Relaxed structures: I4/mcm W5Si3(110) on Pmmn Cu3Al(100)

2 cells of W5Si3(110) on 3 of Cu3Al(100), with [001] along [010]; the film is strained by +3.5% and −0.6% in the plane and −0.8% along its normal. The learned potential PET-MAD placed the film on the substrate, for up to three pairs of terminations. DFT then relaxed up to 6 Å on each side of the interface, with the rest of the substrate held and the rest of the film rigid, and the same atoms of each slab alone.

The interface (18 Al, 54 Cu, 24 Si and 40 W atoms), relaxed in r2SCAN+rVV10:
136
Lattice="0 5.0961 0 -13.4946 0 0 0 0 38.4" pbc="T T F"
Al -9.737 2.546 6.743
Al -5.239 2.546 6.743
Al -0.74 2.546 6.743
Cu -11.986 1.272 6.835
Cu -7.488 1.272 6.835
Cu -2.99 1.272 6.835
Cu -11.99 3.82 6.836
Cu -7.492 3.82 6.836
Cu -2.993 3.82 6.836
Cu -9.742 5.094 6.835
Cu -5.243 5.094 6.835
Cu -0.745 5.094 6.835
Al -12.76 0 8.899
Al -8.262 0 8.899
Al -3.764 0 8.899
Cu -10.516 1.283 8.909
Cu -6.018 1.283 8.909
Cu -1.52 1.283 8.909
Cu -12.774 2.546 8.912
Cu -8.276 2.546 8.912
Cu -3.778 2.546 8.912
Cu -10.518 3.812 8.907
Cu -6.02 3.812 8.907
Cu -1.522 3.812 8.907
Cu -11.991 1.27 10.979
Cu -7.493 1.27 10.979
Cu -2.995 1.27 10.979
Al -9.751 2.549 10.981
Al -5.253 2.549 10.981
Al -0.755 2.549 10.981
Cu -11.991 3.824 10.979
Cu -7.492 3.824 10.979
Cu -2.994 3.824 10.979
Cu -9.747 5.095 10.976
Cu -5.249 5.095 10.976
Cu -0.75 5.095 10.976
Al -12.807 0.093 13.032
Cu -12.761 2.629 13.032
Cu -6.05 3.716 13.04
Cu -6.025 1.195 13.068
Cu -10.511 1.288 13.097
Cu -1.564 1.32 13.066
Cu -8.291 2.511 13.062
Cu -3.76 2.546 13.13
Cu -10.516 3.836 13.055
Cu -1.547 3.878 13.069
Al -8.292 5.028 13.082
Al -3.745 5.093 13.056
Cu -7.55 1.235 15.046
Al -0.776 2.596 15.037
Cu -11.901 4.112 15.035
Cu -5.122 4.818 15.02
Cu -11.95 1.462 15.098
Cu -0.725 0.082 15.153
Al -5.184 2.365 15.193
Cu -7.414 3.735 15.155
Cu -9.781 0.231 15.335
Al -9.793 2.783 15.329
Cu -3.019 1.052 15.365
Cu -2.974 3.633 15.353
Cu -6.05 0.778 16.833
Cu -12.716 2.938 16.835
Al -8.281 4.676 17.145
Cu -1.425 4.168 17.218
Al -12.789 0.402 17.262
Cu -1.572 1.673 17.257
Cu -8.357 2.066 17.263
Cu -6.179 3.306 17.406
Al -4.008 4.512 17.662
Cu -10.802 1.741 17.791
Cu -4.126 1.936 17.837
Cu -10.742 4.264 17.791
Si -0.963 0.494 19.248
W -6.316 0.588 19.26
W -13.072 3.073 19.253
Si -7.676 3.149 19.285
W -9.046 0.59 19.413
W -2.301 3.093 19.386
W -11.996 0.544 20.058
W -3.358 0.585 20.125
W -10.102 3.075 20.112
W -5.232 3.133 20.076
Si -5.411 0.567 21.543
Si -12.152 3.108 21.535
Si -9.993 0.539 21.616
W -0.937 1.815 21.568
W -7.687 1.857 21.593
Si -3.235 3.131 21.615
W -7.684 4.384 21.584
W -0.937 4.386 21.566
W -12.086 0.555 22.891
W -3.303 0.573 22.888
W -10.047 3.097 22.883
W -5.34 3.115 22.89
Si -0.938 0.556 23.817
Si -7.686 3.121 23.827
W -9.041 0.555 23.918
W -6.295 0.563 23.91
W -13.046 3.107 23.897
W -2.291 3.116 23.918
Si -11.048 1.835 24.91
Si -4.301 1.835 24.911
Si -11.048 4.383 24.911
Si -4.301 4.383 24.91
W -13.062 0.562 25.905
W -2.289 0.561 25.908
W -9.036 3.109 25.908
W -6.315 3.11 25.905
Si -7.674 0.562 26.027
Si -0.927 3.11 26.027
W -10.054 0.562 26.925
W -5.295 0.561 26.924
W -12.043 3.109 26.924
W -3.307 3.11 26.925
W -7.676 1.839 28.235
W -0.926 1.831 28.234
W -7.674 4.379 28.234
W -0.928 4.387 28.235
Si -12.149 0.558 28.284
Si -3.202 0.559 28.285
Si -9.949 3.107 28.285
Si -5.401 3.106 28.284
W -10.005 0.561 29.656
W -5.346 0.56 29.658
W -12.094 3.108 29.658
W -3.257 3.11 29.656
W -13.049 0.555 30.598
Si -7.672 0.557 30.606
W -2.297 0.56 30.596
W -9.044 3.108 30.596
W -6.302 3.103 30.598
Si -0.925 3.105 30.606
Si -11.05 1.835 31.675
Si -4.295 1.835 31.68
Si -11.042 4.383 31.68
Si -4.303 4.383 31.675

The strained slab of I4/mcm W5Si3(110) alone (24 Si and 40 W atoms), relaxed in r2SCAN+rVV10:
64
Lattice="0 5.0961 0 -13.4946 0 0 0 0 25.6" pbc="T T F"
Si -0.932 0.584 6.484
Si -7.679 3.132 6.484
W -8.96 0.586 6.761
W -6.403 0.585 6.763
W -13.151 3.133 6.763
W -2.212 3.134 6.761
W -12.063 0.587 7.559
W -3.294 0.586 7.558
W -10.042 3.135 7.558
W -5.315 3.135 7.559
Si -9.973 0.585 8.948
Si -5.383 0.587 8.947
W -7.679 1.869 8.928
W -0.931 1.852 8.927
Si -12.131 3.135 8.947
Si -3.226 3.133 8.948
W -7.678 4.4 8.927
W -0.932 4.418 8.928
W -12.065 0.586 10.279
W -3.293 0.587 10.28
W -10.041 3.135 10.28
W -5.318 3.134 10.279
Si -0.933 0.587 11.192
Si -7.68 3.135 11.192
W -9.05 0.586 11.278
W -6.309 0.587 11.276
W -13.056 3.135 11.276
W -2.303 3.134 11.278
Si -11.053 1.861 12.299
Si -4.306 1.86 12.301
Si -11.053 4.409 12.301
Si -4.305 4.409 12.299
W -13.067 0.587 13.295
W -2.294 0.586 13.297
W -9.041 3.134 13.297
W -6.319 3.135 13.295
Si -7.678 0.587 13.417
Si -0.931 3.135 13.417
W -10.058 0.587 14.314
W -5.3 0.586 14.314
W -12.047 3.134 14.314
W -3.311 3.135 14.314
W -7.68 1.864 15.624
W -0.931 1.856 15.624
W -7.678 4.404 15.624
W -0.933 4.412 15.624
Si -12.153 0.583 15.674
Si -3.206 0.584 15.674
Si -9.954 3.132 15.674
Si -5.406 3.131 15.674
W -10.009 0.587 17.045
W -5.351 0.585 17.048
W -12.098 3.133 17.048
W -3.262 3.135 17.045
W -13.054 0.58 17.988
Si -7.677 0.583 17.996
W -2.302 0.585 17.985
W -9.049 3.133 17.985
W -6.306 3.128 17.988
Si -0.929 3.131 17.996
Si -11.055 1.861 19.065
Si -4.299 1.86 19.07
Si -11.047 4.408 19.07
Si -4.308 4.409 19.065

The interface (18 Al, 54 Cu, 24 Si and 40 W atoms), relaxed in r2SCAN+rVV10:
136
Lattice="0 5.0961 0 -13.4946 0 0 0 0 38.4" pbc="T T F"
Cu -11.986 1.272 6.747
Cu -7.488 1.272 6.747
Cu -2.99 1.272 6.747
Al -9.737 2.546 6.655
Al -5.239 2.546 6.655
Al -0.74 2.546 6.655
Cu -11.99 3.82 6.748
Cu -7.492 3.82 6.748
Cu -2.993 3.82 6.748
Cu -9.742 5.094 6.747
Cu -5.243 5.094 6.747
Cu -0.745 5.094 6.747
Al -12.76 0 8.811
Al -8.262 0 8.811
Al -3.764 0 8.811
Cu -10.516 1.283 8.821
Cu -6.018 1.283 8.821
Cu -1.52 1.283 8.821
Cu -12.774 2.546 8.825
Cu -8.276 2.546 8.825
Cu -3.778 2.546 8.825
Cu -10.518 3.812 8.819
Cu -6.02 3.812 8.819
Cu -1.522 3.812 8.819
Cu -11.991 1.27 10.891
Cu -7.493 1.27 10.891
Cu -2.995 1.27 10.891
Al -9.751 2.549 10.893
Al -5.253 2.549 10.893
Al -0.755 2.549 10.893
Cu -11.991 3.824 10.891
Cu -7.492 3.824 10.891
Cu -2.994 3.824 10.891
Cu -9.747 5.095 10.888
Cu -5.249 5.095 10.888
Cu -0.75 5.095 10.888
Al -12.744 0.065 12.935
Cu -6.047 1.206 12.942
Cu -1.534 1.346 12.949
Cu -10.524 3.856 12.948
Cu -10.529 1.292 13.006
Cu -8.243 2.526 12.975
Cu -3.775 2.518 12.954
Cu -12.764 2.592 13
Cu -6.049 3.77 13.036
Cu -1.549 3.873 12.985
Al -8.297 5.044 13.049
Al -3.807 5.07 12.988
Cu -0.659 0.092 14.922
Al -9.766 2.655 14.942
Cu -2.86 1.077 15.019
Cu -7.405 1.188 15.03
Al -5.237 2.356 15.01
Cu -12.031 3.952 14.982
Al -0.742 2.628 15.109
Cu -3.048 3.612 15.058
Cu -9.736 0.133 15.235
Cu -11.975 1.429 15.224
Cu -5.202 4.904 15.168
Cu -7.484 3.775 15.291
Cu -8.564 1.981 16.921
Cu -1.749 4.398 16.908
Cu -4.169 1.277 16.953
Cu -10.78 3.723 16.958
Al -12.968 0.097 17.13
Cu -6.349 0.339 17.313
Cu -1.799 1.985 17.348
Cu -12.979 2.723 17.337
Cu -6.347 2.81 17.323
Cu -10.821 1.098 17.545
Al -4.134 3.686 17.463
Al -8.586 4.695 17.54
Si -2.851 0.359 18.627
Si -9.691 2.793 18.716
Si -13.012 1.555 19.409
Si -6.285 4.123 19.379
W -7.643 1.509 19.488
W -4.925 1.647 19.464
W -0.867 4.038 19.452
W -11.7 4.166 19.483
W -3.956 4.06 20.429
W -10.713 1.465 20.505
W -1.838 1.662 20.462
W -8.593 4.189 20.467
W -13.038 0.292 21.808
W -6.26 0.293 21.787
Si -8.55 1.573 21.813
Si -3.999 1.577 21.791
W -13.021 2.829 21.81
W -6.287 2.858 21.787
Si -10.751 4.089 21.802
Si -1.808 4.146 21.783
W -10.666 1.563 23.183
W -1.899 1.573 23.172
W -8.641 4.121 23.173
W -3.908 4.116 23.159
Si -6.275 4.119 24.046
Si -13.03 1.562 24.053
W -7.639 1.569 24.164
W -4.917 1.566 24.165
W -11.665 4.114 24.165
W -0.892 4.117 24.164
Si -9.653 0.293 25.159
Si -2.905 0.294 25.157
Si -9.652 2.842 25.157
Si -2.905 2.841 25.159
W -11.666 1.568 26.153
W -0.893 1.567 26.156
W -7.641 4.115 26.156
W -4.919 4.116 26.153
Si -6.278 1.568 26.275
Si -13.026 4.116 26.275
W -8.651 1.564 27.175
W -3.906 1.571 27.176
W -10.653 4.119 27.176
W -1.904 4.112 27.175
W -12.999 0.287 28.5
W -6.306 0.3 28.494
Si -10.746 1.558 28.503
Si -1.81 1.573 28.504
W -13.053 2.848 28.494
W -6.252 2.835 28.5
Si -8.557 4.121 28.504
Si -3.999 4.106 28.503
W -3.918 1.424 29.925
W -8.642 1.708 29.927
W -10.665 3.973 29.925
W -1.895 4.256 29.927
W -11.665 1.54 30.77
W -0.895 1.584 30.773
W -7.643 4.132 30.773
W -4.917 4.088 30.77
Si -6.277 1.557 30.881
Si -13.025 4.105 30.881
Si -9.653 0.287 31.778
Si -2.906 2.836 31.778

The strained slab of I4/mcm W5Si3(110) alone (24 Si and 40 W atoms), relaxed in r2SCAN+rVV10:
64
Lattice="0 5.0961 0 -13.4946 0 0 0 0 26.88" pbc="T T F"
Si -2.91 0.301 6.849
Si -9.657 2.849 6.849
Si -13.031 1.575 7.673
Si -6.283 4.122 7.673
W -7.659 1.592 7.866
W -4.908 1.558 7.866
W -11.655 4.106 7.866
W -0.911 4.14 7.866
W -10.648 1.422 8.685
W -1.918 1.729 8.685
W -3.901 3.97 8.685
W -8.666 4.277 8.685
W -13.061 0.315 10.069
W -6.252 0.288 10.068
Si -8.56 1.578 10.113
Si -4.007 1.574 10.113
W -13 2.836 10.068
W -6.314 2.863 10.069
Si -10.754 4.122 10.113
Si -1.812 4.126 10.113
W -10.674 1.569 11.426
W -1.893 1.582 11.427
W -8.64 4.13 11.427
W -3.926 4.117 11.426
Si -13.031 1.576 12.331
Si -6.284 4.125 12.331
W -7.644 1.577 12.443
W -4.922 1.574 12.444
W -11.669 4.122 12.444
W -0.896 4.125 12.443
Si -9.657 0.302 13.438
Si -2.909 0.302 13.437
Si -2.91 2.85 13.438
Si -9.657 2.85 13.437
W -11.671 1.577 14.432
W -0.898 1.575 14.435
W -7.645 4.123 14.435
W -4.923 4.125 14.432
Si -6.283 1.577 14.554
Si -13.03 4.125 14.554
W -8.656 1.573 15.454
W -3.91 1.58 15.455
W -10.658 4.128 15.455
W -1.908 4.121 15.454
W -13.003 0.295 16.778
W -6.31 0.308 16.773
Si -10.751 1.567 16.782
Si -1.814 1.582 16.784
W -6.256 2.844 16.778
W -13.058 2.856 16.773
Si -8.562 4.13 16.784
Si -4.003 4.115 16.782
W -3.922 1.433 18.204
W -8.646 1.717 18.206
W -10.669 3.981 18.204
W -1.899 4.265 18.206
W -11.669 1.548 19.049
W -4.922 4.096 19.049
W -0.9 1.592 19.052
W -7.647 4.14 19.052
Si -6.282 1.566 19.16
Si -13.029 4.114 19.16
Si -9.658 0.296 20.057
Si -2.91 2.844 20.057

The interface (18 Al, 54 Cu, 24 Si and 40 W atoms), relaxed in r2SCAN+rVV10:
136
Lattice="0 5.0961 0 -13.4946 0 0 0 0 38.4" pbc="T T F"
Al -9.737 2.546 6.879
Al -5.239 2.546 6.879
Al -0.74 2.546 6.879
Cu -11.986 1.272 6.971
Cu -7.488 1.272 6.971
Cu -2.99 1.272 6.971
Cu -11.99 3.82 6.972
Cu -7.492 3.82 6.972
Cu -2.993 3.82 6.972
Cu -9.742 5.094 6.971
Cu -5.243 5.094 6.971
Cu -0.745 5.094 6.971
Al -12.76 0 9.035
Al -8.262 0 9.035
Al -3.764 0 9.035
Cu -10.516 1.283 9.045
Cu -6.018 1.283 9.045
Cu -1.52 1.283 9.045
Cu -12.774 2.546 9.048
Cu -8.276 2.546 9.048
Cu -3.778 2.546 9.048
Cu -10.518 3.812 9.043
Cu -6.02 3.812 9.043
Cu -1.522 3.812 9.043
Cu -11.991 1.27 11.115
Cu -7.493 1.27 11.115
Cu -2.995 1.27 11.115
Al -9.751 2.549 11.117
Al -5.253 2.549 11.117
Al -0.755 2.549 11.117
Cu -11.991 3.824 11.114
Cu -7.492 3.824 11.114
Cu -2.994 3.824 11.114
Cu -9.747 5.095 11.111
Cu -5.249 5.095 11.111
Cu -0.75 5.095 11.111
Al -12.791 0.003 13.219
Al -8.266 0 13.2
Al -3.759 0.003 13.205
Cu -10.532 1.279 13.185
Cu -6.033 1.282 13.182
Cu -1.525 1.293 13.221
Cu -8.257 2.548 13.197
Cu -12.768 2.551 13.192
Cu -3.775 2.551 13.162
Cu -10.533 3.818 13.187
Cu -6.033 3.817 13.184
Cu -1.526 3.81 13.223
Cu -9.72 0.003 15.245
Cu -5.242 0.002 15.204
Cu -0.848 0.009 15.334
Cu -11.981 1.286 15.257
Cu -7.494 1.265 15.3
Cu -2.973 1.325 15.266
Al -9.711 2.549 15.252
Al -5.236 2.549 15.251
Cu -11.983 3.828 15.259
Cu -7.495 3.827 15.3
Cu -2.976 3.79 15.269
Al -0.74 2.558 15.411
Al -12.85 0.018 17.196
Al -3.66 0.018 17.166
Cu -10.432 1.253 17.273
Cu -6.084 1.256 17.278
Cu -10.43 3.843 17.272
Cu -6.084 3.844 17.277
Cu -12.732 2.567 17.439
Cu -3.765 2.567 17.414
Cu -8.262 2.539 17.489
Al -8.264 5.088 17.488
Cu -1.508 1.325 17.784
Cu -1.507 3.814 17.785
Si -11.676 1.309 19.187
Si -4.83 1.316 19.177
Si -4.829 3.848 19.176
Si -11.676 3.855 19.186
Si -1.51 0.03 19.913
W -9.601 0.04 19.96
W -6.906 0.039 19.963
Si -8.264 2.586 19.968
W -2.828 2.58 20.112
W -0.196 2.581 20.098
W -12.719 0.033 21.121
W -3.796 0.034 21.116
W -10.576 2.584 21.126
W -5.946 2.584 21.118
Si -10.506 0.036 22.381
Si -6.01 0.037 22.38
W -8.259 1.315 22.381
W -1.51 1.296 22.392
Si -12.745 2.582 22.435
Si -3.773 2.583 22.436
W -8.258 3.852 22.379
W -1.51 3.869 22.393
W -12.619 0.034 23.797
W -3.898 0.035 23.791
W -10.626 2.584 23.794
W -5.889 2.583 23.789
Si -1.511 0.036 24.658
Si -8.259 2.584 24.658
W -9.618 0.036 24.777
W -6.896 0.033 24.778
W -2.871 2.584 24.777
W -0.149 2.581 24.778
Si -11.631 1.309 25.771
Si -4.884 1.309 25.772
Si -11.631 3.857 25.772
Si -4.884 3.857 25.771
W -2.869 0.034 26.765
W -0.153 0.036 26.765
W -9.616 2.582 26.765
W -6.9 2.584 26.765
Si -8.257 0.037 26.869
Si -1.51 2.585 26.869
W -10.623 0.036 27.792
W -5.891 0.034 27.794
W -12.638 2.583 27.794
W -3.876 2.584 27.792
Si -12.71 0.033 29.099
Si -3.804 0.032 29.096
W -8.258 1.294 29.127
W -1.511 1.324 29.124
Si -10.551 2.58 29.096
Si -5.962 2.581 29.099
W -1.511 3.843 29.127
W -8.258 3.872 29.124
W -10.572 0.037 30.472
W -5.941 0.035 30.473
W -12.689 2.583 30.473
W -3.825 2.585 30.472
W -2.778 0.031 31.3
W -0.26 0.029 31.295
W -9.525 2.579 31.3
W -7.008 2.577 31.295
Si -8.256 0.027 31.543
Si -1.509 2.575 31.543

The strained slab of I4/mcm W5Si3(110) alone (24 Si and 40 W atoms), relaxed in r2SCAN+rVV10:
64
Lattice="0 5.0961 0 -13.4946 0 0 0 0 25.6" pbc="T T F"
Si -11.632 1.323 6.596
Si -4.885 1.324 6.596
Si -11.632 3.872 6.596
Si -4.885 3.872 6.596
Si -1.512 0.05 7.535
Si -8.259 2.598 7.535
W -9.621 0.05 7.639
W -6.897 0.05 7.638
W -2.873 2.598 7.639
W -0.149 2.598 7.638
W -12.675 0.05 8.603
W -3.843 0.05 8.603
W -10.59 2.598 8.603
W -5.927 2.598 8.603
Si -10.522 0.049 9.945
Si -5.996 0.05 9.945
W -8.259 1.336 9.932
W -1.511 1.311 9.932
Si -12.743 2.598 9.945
Si -3.775 2.597 9.945
W -8.258 3.859 9.932
W -1.512 3.884 9.932
W -12.632 0.049 11.297
W -3.886 0.051 11.297
W -10.634 2.599 11.297
W -5.884 2.597 11.297
Si -1.512 0.051 12.185
Si -8.26 2.599 12.185
W -6.897 0.049 12.305
W -9.619 0.051 12.304
W -2.872 2.599 12.304
W -0.15 2.596 12.305
Si -11.632 1.324 13.297
Si -4.885 1.324 13.299
Si -11.632 3.872 13.299
Si -4.885 3.872 13.297
W -2.87 0.05 14.292
W -0.154 0.051 14.292
W -9.617 2.598 14.292
W -6.901 2.599 14.292
Si -8.258 0.052 14.396
Si -1.511 2.6 14.396
W -5.892 0.05 15.321
W -10.624 0.051 15.319
W -12.639 2.598 15.321
W -3.877 2.599 15.319
Si -12.71 0.048 16.625
Si -3.805 0.047 16.623
Si -10.552 2.595 16.623
Si -5.963 2.596 16.625
W -8.259 1.31 16.654
W -1.512 1.339 16.651
W -8.259 3.887 16.651
W -1.512 3.858 16.654
W -10.573 0.052 17.999
W -5.942 0.05 18
W -12.69 2.598 18
W -3.826 2.6 17.999
W -2.779 0.047 18.827
W -0.261 0.045 18.822
W -9.527 2.595 18.827
W -7.009 2.593 18.822
Si -8.257 0.042 19.07
Si -1.51 2.59 19.07
